Relaxed surfaces of SiO2 (P41212)

Miller indices refer to the conventional cell with roughly a = 5.0 Å, c = 7.0 Å. A slab's termination, or an adsorbate's site, needn't be the most stable one. Unless it was free, the lattice is the bulk crystal's, which may come from another functional.

A (101) slab (48 O and 24 Si atoms), relaxed in r2SCAN:
72
Lattice="9.8723 0 0 4.8463 8.6009 0 0 0 25.4203" pbc="T T F"
O 3.115 0.381 7.784
O 10.469 4.742 7.765
O 8.455 0.32 7.944
O 5.949 4.609 7.94
O 3.274 4.164 8.134
O 10.635 8.454 8.2
Si 9.46 1.385 8.534
O 5.029 2.258 8.511
O 9.017 2.867 8.495
Si 6.94 5.682 8.537
O 12.412 6.563 8.542
O 6.472 7.156 8.533
Si 4.474 0.736 8.575
Si 11.842 5.045 8.552
Si 4.721 3.806 8.724
Si 12.098 8.11 8.756
O 1.026 1.085 9.015
O 8.382 5.387 9.007
Si 9.635 4.267 9.273
Si 7.113 8.559 9.299
O 3.772 0.365 10.01
O 11.155 4.623 9.98
O 4.914 4.333 10.233
O 7.483 0.039 10.26
O 9.01 3.761 10.762
O 6.49 8.06 10.788
Si 6.99 0.045 11.817
Si 4.46 4.34 11.801
O 3.303 3.249 11.994
O 10.658 7.573 11.975
O 6.507 1.544 12.145
O 3.972 5.836 12.141
Si 9.495 3.739 12.298
Si 6.974 8.03 12.323
O 10.669 2.654 12.539
O 8.162 6.956 12.552
O 5.747 3.993 12.7
O 13.096 8.278 12.746
O 10.039 5.165 12.833
O 2.657 0.855 12.874
Si 2.324 2.423 12.983
Si 9.697 6.729 12.969
Si 6.71 2.784 13.171
O 8.224 3.296 13.196
Si 4.188 7.057 13.187
O 5.704 7.565 13.212
O 2.608 2.897 14.496
O 10.003 7.182 14.484
O 6.282 2.31 14.642
O 3.767 6.558 14.652
O 9.325 2.273 15.952
Si 2.895 3.301 16.026
O 6.812 6.549 15.952
Si 10.271 7.606 16.012
Si 5.665 2.05 16.104
Si 13.023 6.332 16.12
O 5.069 0.562 16.204
O 12.406 4.853 16.244
O 4.454 3.077 16.39
O 11.826 7.379 16.396
O 1.962 2.435 17.017
O 9.324 6.757 17.003
O 0.785 0.15 17.117
Si 10.395 1.729 17.103
Si 7.892 6.039 17.109
Si 5.825 7.159 17.148
O 6.86 2.232 17.181
Si 8.339 2.868 17.156
O 8.167 4.463 17.159
O 4.352 6.51 17.19
O 9.39 2.29 18.301
O 6.887 6.616 18.3

A (112) slab (40 O and 20 Si atoms), relaxed in r2SCAN with the first 22 atoms held:
60
Lattice="7.044 0 0 0 9.8723 0 0 0 26.1347" pbc="T T F"
Si 3.522 0.814 10.858
O 3.067 2.34 11.117
O 2.299 9.685 11.176
O 1.223 4.099 11.814
O 0.455 7.941 11.795
O 4.745 0.478 11.854
O 3.977 6.508 11.872
O 6.589 2.237 12.55
O 5.821 4.765 12.491
Si 0 3.763 12.809
Si 5.651 1.032 13.067
Si 4.915 5.968 13.067
Si 0 8.173 13.325
O 5.821 7.172 13.643
O 6.589 9.699 13.585
O 4.745 1.586 14.281
O 0.455 3.995 14.339
O 3.977 5.428 14.263
O 1.223 7.837 14.321
O 2.299 2.252 14.959
O 3.067 9.596 15.017
Si 3.522 1.25 15.277
O 4.194 5.127 7.225
O 6.062 1.935 7.623
O 6.57 6.575 7.66
Si 5.451 5.389 8.024
O 5.506 9.139 8.022
Si 5.431 0.782 8.639
Si 6.175 7.803 8.621
Si 6.789 2.747 8.91
O 6.154 4.238 8.956
O 3.937 0.723 9.288
O 1.301 3.023 9.295
O 5.014 6.716 9.433
O 0.342 8.494 9.424
O 6.336 1.465 9.872
O 2.482 7.351 9.997
O 3.144 4.784 10.111
Si 3.637 6.302 10.322
Si 2.161 3.566 10.572
Si 1.439 8.412 10.614
Si 1.439 3.524 15.521
Si 2.161 8.37 15.563
Si 3.637 5.634 15.813
O 3.144 7.152 16.024
O 2.482 4.585 16.137
O 6.336 0.599 16.262
O 0.342 3.443 16.711
O 5.014 5.22 16.702
O 3.937 1.34 16.847
O 1.301 8.913 16.84
O 6.154 7.698 17.179
Si 6.789 9.189 17.225
Si 5.431 1.282 17.496
Si 6.175 4.133 17.513
O 5.506 2.797 18.112
Si 5.451 6.547 18.111
O 6.062 0.129 18.512
O 6.57 5.361 18.475
O 4.194 6.809 18.91

A (113) slab (48 O and 24 Si atoms), relaxed in r2SCAN with the first 27 atoms held:
72
Lattice="7.044 0 0 3.522 12.6287 0 0 0 26.4904" pbc="T T F"
Si 8.437 12.523 11.052
O 8.267 7.988 11.386
Si 7.044 2.007 11.736
O 6.589 6.019 11.745
O 5.821 0.962 11.852
O 3.977 10.339 11.914
Si 5.651 4.736 12.017
O 7.499 11.761 12.119
O 5.821 8.509 12.181
O 6.589 3.452 12.289
Si 7.044 7.464 12.297
O 1.223 1.483 12.647
Si 4.915 9.577 12.981
O 4.745 5.042 13.315
O 3.067 3.072 13.674
Si 7.044 11.689 13.665
O 7.499 7.393 13.843
O 5.821 10.644 13.781
Si 2.129 1.789 13.946
O 3.977 8.814 14.048
O 2.299 5.562 14.11
O 3.067 0.506 14.218
Si 3.522 4.518 14.226
O 8.267 11.165 14.576
Si 8.437 6.63 14.91
O 1.223 2.095 15.245
Si 3.522 8.742 15.594
O 3.998 10.158 7.184
O 6.323 11.736 7.653
Si 5.339 10.412 7.838
O 6.39 9.237 8.268
O 5.704 6.548 8.543
Si 6.697 7.688 8.495
O 2.045 1.431 8.735
O 2.479 4.058 8.791
O 8.269 7.584 8.803
Si 6.091 12.571 8.996
Si 1.793 2.782 9.619
O 4.969 11.223 9.561
O 3.825 0.29 9.936
O 3.221 8.957 9.91
Si 2.187 7.697 10.102
O 7.371 2.304 10.173
Si 3.215 4.669 10.18
O 9.443 11.521 10.255
O 2.869 6.243 10.363
Si 3.614 10.479 10.356
O 4.749 4.499 10.679
O 2.471 3.412 11.007
O 2.296 7.679 15.715
O 3.972 4.353 15.758
O 6.52 0.189 15.922
Si 9.164 11.44 15.941
O 7.373 5.93 16.01
O 3.154 10.223 16.052
Si 7.202 1.592 16.361
O 5.981 2.658 16.443
O 4.8 8.222 16.455
O 2.638 0.032 16.64
Si 4.735 3.538 16.922
Si 6.344 6.149 17.215
O 8.309 11.395 17.301
O 3.635 2.553 17.643
O 1.037 1.705 17.747
O 5.476 4.877 17.651
Si 6.768 11.573 17.749
Si 2.61 1.24 17.78
O 6.094 10.136 17.859
Si 5.251 8.706 18.035
O 6.453 7.43 18.096
O 3.089 0.144 18.925
O 4.15 8.63 19.079

A (110) slab (24 O and 12 Si atoms), relaxed in r2SCAN with the first 12 atoms held:
36
Lattice="6.9169 0 0 0 7.044 0 0 0 23.5185" pbc="T T F"
O 5.663 3.067 10.382
O 1.254 3.977 10.382
Si 3.458 0 10.552
Si 0 3.522 11.289
O 2.204 0.455 11.459
O 4.713 6.589 11.459
O 0.475 2.299 12.226
O 6.442 4.745 12.226
Si 1.729 1.393 12.681
Si 5.188 5.651 12.681
O 2.983 2.299 13.136
O 3.933 4.745 13.136
O 6.712 0.392 6.462
Si 0.597 0.257 7.74
O 2.154 0.984 7.805
O 4.717 2.439 7.814
Si 3.147 2.146 8.165
O 2.48 3.589 8.266
O 0.865 5.783 8.39
O 6.757 1.046 9.086
Si 1.882 4.823 9.14
Si 5.486 1.978 9.179
O 3.935 1.32 9.676
O 3.105 5.769 9.659
O 5.758 6.608 13.924
O 1.201 0.603 13.951
Si 3.696 3.38 14.122
O 4.809 2.256 14.67
Si 0.285 6.826 14.958
Si 4.842 0.702 15.145
O 3.553 6.855 15.313
O 3.085 4.084 15.394
O 1.136 5.646 15.528
O 6.225 0.563 15.99
Si 2.712 5.53 16.167
O 2.947 5.653 17.653
